Relaxed surfaces of CuAl2AsSe2 (I-4m2)

Miller indices refer to the conventional cell with roughly a = 4.0 Å, c = 16.9 Å. A slab's termination, or an adsorbate's site, needn't be the most stable one. Unless it was free, the lattice is the bulk crystal's, which may come from another functional.

A (100) slab (12 Al, 6 As, 6 Cu and 12 Se atoms), relaxed in r2SCAN+rVV10:
36
Lattice="3.9116 0 0 0 16.7562 0 0 0 23.919" pbc="T T F"
As 1.956 4.405 6.688
Se 1.956 9.651 6.706
Se 1.956 15.193 6.912
Al 0 5.459 7.561
Cu 0 16.231 7.653
Al 0 10.502 7.797
Al 1.956 2.996 8.699
Se 0 1.552 8.799
Al 1.956 13.96 8.86
Cu 1.956 8.763 8.959
As 0 12.493 9.109
Se 0 7.256 9.152
Cu 0 0.069 10.7
As 1.956 4.312 10.81
Se 1.956 15.411 10.834
Al 0 5.739 11.073
Se 1.956 9.786 11.151
Al 0 11.24 11.182
Al 1.956 2.862 12.737
Se 0 1.408 12.768
Al 1.956 14.117 12.846
Se 0 7.032 13.085
As 0 12.69 13.109
Cu 1.956 8.447 13.219
As 1.956 4.115 14.81
Se 1.956 15.634 14.767
Cu 0 0.385 14.96
Al 0 5.582 15.059
Se 1.956 9.93 15.12
Al 0 11.374 15.22
Al 1.956 2.124 16.122
Cu 1.956 7.853 16.266
Al 1.956 13.837 16.358
Se 0 6.815 17.007
Se 0 1.273 17.213
As 0 12.783 17.231

A (100) slab (18 Al, 9 As, 9 Cu and 18 Se atoms), relaxed in r2SCAN+rVV10 with the first 18 atoms held:
54
Lattice="3.9116 0 0 0 16.7562 0 0 0 29.7865" pbc="T T F"
Se 0 1.386 12.937
Al 1.956 2.778 12.937
Se 0 6.992 12.937
Cu 1.956 8.378 12.937
As 0 12.567 12.937
Al 1.956 13.978 12.937
Cu 0 0 14.893
As 1.956 4.189 14.893
Al 0 5.6 14.893
Se 1.956 9.764 14.893
Al 0 11.156 14.893
Se 1.956 15.37 14.893
Se 0 1.386 16.849
Al 1.956 2.778 16.849
Se 0 6.992 16.849
Cu 1.956 8.378 16.849
As 0 12.567 16.849
Al 1.956 13.978 16.849
Se 1.956 9.59 6.595
As 1.956 4.172 6.73
Se 1.956 15.171 6.907
Al 0 5.262 7.543
Cu 0 16.198 7.639
Al 0 10.48 7.655
Al 1.956 2.84 8.798
Cu 1.956 8.626 8.807
Se 0 1.415 8.929
Al 1.956 13.971 8.879
As 0 12.475 8.971
Se 0 7.109 9.069
Cu 0 0.015 10.904
As 1.956 4.157 10.906
Se 1.956 15.331 10.937
Al 0 5.587 10.996
Se 1.956 9.724 10.952
Al 0 11.167 10.986
Al 0 5.587 18.79
Se 1.956 9.724 18.835
Al 0 11.167 18.8
Se 1.956 15.331 18.849
Cu 0 0.015 18.882
As 1.956 4.157 18.881
Se 0 7.109 20.718
As 0 12.475 20.815
Se 0 1.415 20.858
Al 1.956 13.971 20.908
Al 1.956 2.84 20.988
Cu 1.956 8.626 20.98
Al 0 10.48 22.132
Cu 0 16.198 22.148
Al 0 5.262 22.243
Se 1.956 15.171 22.88
As 1.956 4.172 23.057
Se 1.956 9.59 23.192
